Relaxed structures from a DFT study of these cases:
- Ge in place of one N atom in the top plane of the N-terminated ε-TaN(10-11) surface
- Ge in place of one N atom 0.8 Å below the N-terminated ε-TaN(10-11) surface
- Ge in place of one N atom 2.4 Å below the N-terminated ε-TaN(10-11) surface
- Ge in place of one N atom 4.8 Å below the N-terminated ε-TaN(10-11) surface

They can include metastable forms, forms that only their symmetry keeps from distorting, and reference structures, such as a clean host or a free molecule. Many lattices were held, and may come from another functional. Learned potentials proposed many of the starting structures, and made any amorphous part.

A slab (1 Ge, 44 N and 45 Ta atoms), relaxed in rev-vdW-DF2 with the first 33 atoms held:
90
Lattice="9.488 0 0 -3.4012 8.8574 0 0 0 25.2" pbc="T T F"
N 0.359 2.33 5.5
N 5.551 5.282 5.5
N 1.255 8.235 5.5
Ta 6.535 0.306 6.053
Ta 2.239 3.258 6.053
Ta -2.057 6.211 6.053
Ta 0.359 0.523 6.462
N 7.238 2.316 6.462
Ta 5.551 3.475 6.462
N 2.942 5.268 6.462
Ta 1.254 6.428 6.462
N -1.355 8.221 6.462
Ta 3.671 0.74 6.87
Ta -0.625 3.692 6.87
Ta 4.566 6.645 6.87
N 3.864 2.828 7.423
N -0.433 5.78 7.423
N 4.759 8.732 7.423
N 5.551 0.68 7.949
N 1.254 3.633 7.949
N 6.446 6.585 7.949
Ta 7.431 1.608 8.502
Ta 3.134 4.561 8.502
Ta -1.162 7.513 8.502
N 2.942 0.666 8.91
Ta 1.254 1.825 8.91
N -1.355 3.619 8.91
Ta 6.446 4.778 8.91
N 3.837 6.571 8.91
Ta 2.15 7.73 8.91
Ta 4.566 2.043 9.318
Ta 0.27 4.995 9.318
Ta 5.462 7.948 9.318
N -0.429 1.18 9.877
N 4.763 4.13 9.877
N 0.467 7.084 9.879
N 6.446 1.982 10.405
N 2.148 4.932 10.406
N -2.145 7.885 10.406
Ta 4.029 5.865 10.948
Ta 8.329 2.918 10.953
Ta -0.264 8.821 10.952
Ta 6.449 0.177 11.358
N 3.839 1.973 11.369
Ta 2.154 3.128 11.363
N -0.458 4.925 11.374
Ta -2.141 6.083 11.362
N 4.732 7.876 11.359
Ta 0.276 0.397 11.77
Ta 5.465 3.35 11.778
Ta 1.165 6.3 11.777
N 0.468 2.49 12.325
N 5.66 5.441 12.322
N 1.363 8.394 12.321
N 3.047 6.236 12.847
N 2.158 0.332 12.855
N 7.348 3.296 12.853
Ta 4.037 1.27 13.423
Ta -0.263 4.219 13.432
Ta 4.922 7.17 13.403
N 9.038 0.315 13.793
Ta 7.363 1.48 13.799
N 4.742 3.273 13.819
Ta 3.052 4.428 13.818
N 0.438 6.218 13.819
Ta -1.243 7.388 13.831
Ta 1.167 1.686 14.227
Ta 6.351 4.659 14.232
Ta 2.063 7.602 14.222
N 6.529 6.747 14.737
N 5.674 0.844 14.755
N 1.358 3.786 14.778
N 3.054 1.614 15.303
N -1.256 4.57 15.334
N 3.934 7.516 15.283
Ta 4.959 2.64 15.892
Ta 0.665 5.581 15.896
Ta 5.801 8.533 15.854
Ta 8.205 2.71 16.225
Ta 3.885 5.673 16.23
Ta -0.299 8.625 16.229
N 0.43 1.615 16.274
N 5.604 4.619 16.3
N 1.381 7.561 16.276
Ta 6.379 0.153 16.56
Ta 2.075 3.058 16.58
Ta -2.304 6.062 16.562
N 6.554 2.046 17.118
N 2.24 4.967 17.124
Ge -1.878 7.97 18.178

A slab (1 Ge, 44 N and 45 Ta atoms), relaxed in rev-vdW-DF2 with the first 33 atoms held:
90
Lattice="9.488 0 0 -3.4012 8.8574 0 0 0 25.2" pbc="T T F"
N 0.359 2.33 5.5
N 5.551 5.282 5.5
N 1.255 8.235 5.5
Ta 6.535 0.306 6.053
Ta 2.239 3.258 6.053
Ta -2.057 6.211 6.053
Ta 0.359 0.523 6.462
N 7.238 2.316 6.462
Ta 5.551 3.475 6.462
N 2.942 5.268 6.462
Ta 1.254 6.428 6.462
N -1.355 8.221 6.462
Ta 3.671 0.74 6.87
Ta -0.625 3.692 6.87
Ta 4.566 6.645 6.87
N 3.864 2.828 7.423
N -0.433 5.78 7.423
N 4.759 8.732 7.423
N 5.551 0.68 7.949
N 1.254 3.633 7.949
N 6.446 6.585 7.949
Ta 7.431 1.608 8.502
Ta 3.134 4.561 8.502
Ta -1.162 7.513 8.502
N 2.942 0.666 8.91
Ta 1.254 1.825 8.91
N -1.355 3.619 8.91
Ta 6.446 4.778 8.91
N 3.837 6.571 8.91
Ta 2.15 7.73 8.91
Ta 4.566 2.043 9.318
Ta 0.27 4.995 9.318
Ta 5.462 7.948 9.318
N -0.43 1.182 9.873
N 4.762 4.13 9.878
N 0.467 7.081 9.88
N 6.447 1.981 10.408
N 2.146 4.933 10.406
N -2.143 7.884 10.402
Ta 4.024 5.866 10.945
Ta -0.261 8.82 10.949
Ta 8.329 2.919 10.957
Ta 6.446 0.176 11.361
N 3.844 1.973 11.371
Ta 2.158 3.131 11.367
N -0.463 4.925 11.381
Ta -2.146 6.082 11.36
N 4.73 7.878 11.351
Ta 0.284 0.4 11.756
Ta 5.467 3.349 11.78
Ta 1.16 6.298 11.784
N 0.47 2.497 12.325
N 5.652 5.433 12.316
N 1.363 8.39 12.328
N 2.167 0.335 12.84
N 7.35 3.287 12.862
N 3.037 6.234 12.852
Ta 4.053 1.27 13.423
Ta 4.908 7.164 13.383
Ta -0.268 4.222 13.452
N 9.044 0.316 13.755
Ta 7.367 1.477 13.819
N 4.742 3.275 13.826
Ta 3.043 4.422 13.808
N 0.425 6.226 13.836
Ta -1.255 7.389 13.831
Ta 1.194 1.685 14.21
Ta 6.356 4.655 14.231
Ta 2.049 7.621 14.235
N 6.51 6.722 14.723
N 5.676 0.834 14.784
N 1.356 3.788 14.775
N 3.921 7.5 15.238
N 3.078 1.593 15.304
N -1.265 4.573 15.397
Ta 5.85 8.538 15.783
Ta 4.979 2.615 15.885
Ta 0.642 5.603 15.932
Ta 8.241 2.682 16.228
Ta -0.45 8.585 16.186
N 0.523 1.574 16.293
N 5.595 4.607 16.254
Ta 3.894 5.696 16.311
N 1.288 7.617 16.261
Ta 6.477 0.05 16.62
Ta 2.084 3.076 16.564
Ta 7.089 6.106 16.599
N 6.597 2.004 17.105
N 2.207 4.974 17.138
Ge 5.035 7.403 18.063

A slab (1 Ge, 44 N and 45 Ta atoms), relaxed in rev-vdW-DF2 with the first 33 atoms held:
90
Lattice="9.488 0 0 -3.4012 8.8574 0 0 0 25.2" pbc="T T F"
N 0.359 2.33 5.5
N 5.551 5.282 5.5
N 1.255 8.235 5.5
Ta 6.535 0.306 6.053
Ta 2.239 3.258 6.053
Ta -2.057 6.211 6.053
Ta 0.359 0.523 6.462
N 7.238 2.316 6.462
Ta 5.551 3.475 6.462
N 2.942 5.268 6.462
Ta 1.254 6.428 6.462
N -1.355 8.221 6.462
Ta 3.671 0.74 6.87
Ta -0.625 3.692 6.87
Ta 4.566 6.645 6.87
N 3.864 2.828 7.423
N -0.433 5.78 7.423
N 4.759 8.732 7.423
N 5.551 0.68 7.949
N 1.254 3.633 7.949
N 6.446 6.585 7.949
Ta 7.431 1.608 8.502
Ta 3.134 4.561 8.502
Ta -1.162 7.513 8.502
N 2.942 0.666 8.91
Ta 1.254 1.825 8.91
N -1.355 3.619 8.91
Ta 6.446 4.778 8.91
N 3.837 6.571 8.91
Ta 2.15 7.73 8.91
Ta 4.566 2.043 9.318
Ta 0.27 4.995 9.318
Ta 5.462 7.948 9.318
N -0.43 1.178 9.879
N 4.763 4.132 9.878
N 0.468 7.083 9.877
N 6.446 1.982 10.404
N 2.151 4.933 10.405
N -2.15 7.882 10.407
Ta 8.327 2.918 10.949
Ta -0.27 8.817 10.946
Ta 4.035 5.868 10.957
Ta 6.456 0.177 11.358
N 3.835 1.968 11.357
Ta 2.151 3.128 11.358
N -0.459 4.929 11.365
Ta -2.15 6.079 11.37
N 4.735 7.873 11.38
Ta 0.265 0.394 11.78
Ta 5.464 3.348 11.773
Ta 1.175 6.303 11.775
N 0.462 2.49 12.32
N 5.658 5.433 12.342
N 1.37 8.39 12.313
N 2.14 0.334 12.844
N 7.35 3.303 12.85
N 3.06 6.236 12.86
Ta 4.019 1.249 13.388
Ta -0.261 4.231 13.415
Ta 4.937 7.16 13.451
N 9.02 0.319 13.833
Ta 7.347 1.494 13.813
N 4.74 3.231 13.785
Ta 3.084 4.422 13.804
N 0.444 6.239 13.801
Ta -1.255 7.384 13.811
Ta 1.139 1.705 14.224
Ta 2.074 7.605 14.23
Ta 6.362 4.633 14.257
N 5.652 0.828 14.733
N 1.373 3.807 14.743
N 6.547 6.73 14.81
N 3.002 1.604 15.249
N -1.231 4.61 15.272
N 3.948 7.483 15.363
Ta 4.82 2.597 15.844
Ta 0.684 5.629 15.872
Ta 5.837 8.575 15.915
Ta 3.937 5.58 16.249
Ta -0.396 8.653 16.218
N 0.396 1.722 16.276
Ta 8.136 2.786 16.263
N 1.34 7.608 16.285
Ta 6.348 0.178 16.55
Ta 2.05 3.109 16.545
Ta -2.053 6.119 16.597
N 6.43 2.107 17.122
N 2.251 5.026 17.096
N -2.04 8.025 17.152
Ge 5.875 4.364 17.633

A slab (1 Ge, 44 N and 45 Ta atoms), relaxed in rev-vdW-DF2 with the first 33 atoms held:
90
Lattice="9.488 0 0 -3.4012 8.8574 0 0 0 25.2" pbc="T T F"
N 0.359 2.33 5.5
N 5.551 5.282 5.5
N 1.255 8.235 5.5
Ta 6.535 0.306 6.053
Ta 2.239 3.258 6.053
Ta -2.057 6.211 6.053
Ta 0.359 0.523 6.462
N 7.238 2.316 6.462
Ta 5.551 3.475 6.462
N 2.942 5.268 6.462
Ta 1.254 6.428 6.462
N -1.355 8.221 6.462
Ta 3.671 0.74 6.87
Ta -0.625 3.692 6.87
Ta 4.566 6.645 6.87
N 3.864 2.828 7.423
N -0.433 5.78 7.423
N 4.759 8.732 7.423
N 5.551 0.68 7.949
N 1.254 3.633 7.949
N 6.446 6.585 7.949
Ta 7.431 1.608 8.502
Ta 3.134 4.561 8.502
Ta -1.162 7.513 8.502
N 2.942 0.666 8.91
Ta 1.254 1.825 8.91
N -1.355 3.619 8.91
Ta 6.446 4.778 8.91
N 3.837 6.571 8.91
Ta 2.15 7.73 8.91
Ta 4.566 2.043 9.318
Ta 0.27 4.995 9.318
Ta 5.462 7.948 9.318
N -0.427 1.179 9.884
N 4.767 4.131 9.877
N 0.468 7.081 9.872
N 6.444 1.984 10.404
N 2.151 4.917 10.401
N -2.153 7.884 10.411
Ta -0.257 8.834 10.932
Ta 8.326 2.912 10.959
Ta 4.037 5.858 10.952
Ta 6.443 0.182 11.356
N 3.842 1.983 11.362
Ta 2.146 3.12 11.368
N -0.46 4.914 11.38
Ta -2.147 6.08 11.384
N 4.722 7.882 11.35
Ta 0.255 0.4 11.793
Ta 5.461 3.351 11.782
Ta 1.186 6.287 11.762
N 0.462 2.485 12.347
N 1.364 8.392 12.314
N 5.649 5.431 12.357
N 2.157 0.416 12.8
N 3.032 6.222 12.841
N 7.354 3.264 12.85
Ta 4.024 1.266 13.423
Ta 4.817 7.218 13.399
Ta -0.267 4.195 13.457
Ta -0.975 7.46 13.616
Ta 7.32 1.478 13.844
N 4.715 3.238 13.828
Ta 3.05 4.417 13.818
N 0.526 6.143 13.813
N 8.976 0.34 13.877
Ta 2.038 7.599 14.244
Ta 1.132 1.672 14.275
Ta 6.364 4.505 14.29
N 5.617 0.825 14.788
N 1.371 3.76 14.78
Ge 6.675 6.845 14.9
N 2.998 1.534 15.342
N -1.237 4.478 15.413
N 3.865 7.527 15.351
Ta 4.882 2.605 15.934
Ta 0.665 5.567 15.918
Ta 5.659 8.671 16.115
Ta 3.921 5.645 16.219
Ta -0.56 8.476 16.201
Ta 8.101 2.668 16.329
N 1.256 7.573 16.308
N 0.416 1.714 16.385
N 5.624 4.543 16.361
Ta 6.27 0.123 16.617
Ta 2.093 3.084 16.584
Ta -2.178 5.793 16.924
N 2.258 4.996 17.121
N 6.405 2.007 17.2
N -2.146 7.791 17.256

A slab (1 Ge, 44 N and 45 Ta atoms), relaxed in rev-vdW-DF2 with the first 33 atoms held:
90
Lattice="9.488 0 0 -3.4012 8.8574 0 0 0 25.2" pbc="T T F"
N 0.359 2.33 5.5
N 5.551 5.282 5.5
N 1.255 8.235 5.5
Ta 6.535 0.306 6.053
Ta 2.239 3.258 6.053
Ta -2.057 6.211 6.053
Ta 0.359 0.523 6.462
N 7.238 2.316 6.462
Ta 5.551 3.475 6.462
N 2.942 5.268 6.462
Ta 1.254 6.428 6.462
N -1.355 8.221 6.462
Ta 3.671 0.74 6.87
Ta -0.625 3.692 6.87
Ta 4.566 6.645 6.87
N 3.864 2.828 7.423
N -0.433 5.78 7.423
N 4.759 8.732 7.423
N 5.551 0.68 7.949
N 1.254 3.633 7.949
N 6.446 6.585 7.949
Ta 7.431 1.608 8.502
Ta 3.134 4.561 8.502
Ta -1.162 7.513 8.502
N 2.942 0.666 8.91
Ta 1.254 1.825 8.91
N -1.355 3.619 8.91
Ta 6.446 4.778 8.91
N 3.837 6.571 8.91
Ta 2.15 7.73 8.91
Ta 4.566 2.043 9.318
Ta 0.27 4.995 9.318
Ta 5.462 7.948 9.318
N -0.437 1.165 9.893
N 4.766 4.13 9.89
N 0.468 7.088 9.885
N 6.422 1.96 10.403
N 2.157 5.025 10.366
N -2.137 7.852 10.395
Ta 8.216 2.968 10.924
Ta 4.034 5.872 10.963
Ta -0.26 8.795 10.98
Ta 2.436 3.224 11.19
Ta 6.445 0.167 11.383
N 3.924 1.901 11.393
N -0.5 4.96 11.388
Ta -2.172 6.075 11.388
N 4.704 7.838 11.393
Ta 0.273 0.22 11.831
Ta 5.457 3.337 11.815
Ta 1.146 6.302 11.805
Ge 0.591 2.525 12.373
N 5.63 5.422 12.366
N 1.372 8.373 12.357
N 2.175 0.253 12.927
N 7.296 3.309 12.906
N 3.019 6.204 12.892
Ta 4.036 1.226 13.479
Ta 4.891 7.122 13.486
Ta -0.391 4.346 13.554
Ta 7.394 1.473 13.843
N 9.03 0.228 13.909
N 4.69 3.241 13.871
Ta 3.001 4.388 13.862
N 0.449 6.239 13.892
Ta -1.258 7.347 13.896
Ta 6.291 4.63 14.298
Ta 2.049 7.589 14.276
Ta 1.192 1.534 14.463
N 5.684 0.83 14.796
N 6.516 6.706 14.848
N 1.322 3.754 14.874
N 3.078 1.557 15.434
N -1.314 4.542 15.433
N 3.901 7.467 15.358
Ta 4.936 2.616 15.96
Ta 0.644 5.582 15.991
Ta 5.79 8.483 16.006
Ta 8.169 2.664 16.31
Ta 3.846 5.635 16.297
Ta -0.446 8.55 16.337
N 5.573 4.604 16.358
N 1.325 7.57 16.356
N 0.414 1.632 16.463
Ta 6.356 0.113 16.613
Ta 2.059 3.081 16.67
Ta -2.276 6.004 16.658
N 6.508 2.01 17.185
N 2.201 4.977 17.224
N -2.11 7.893 17.231
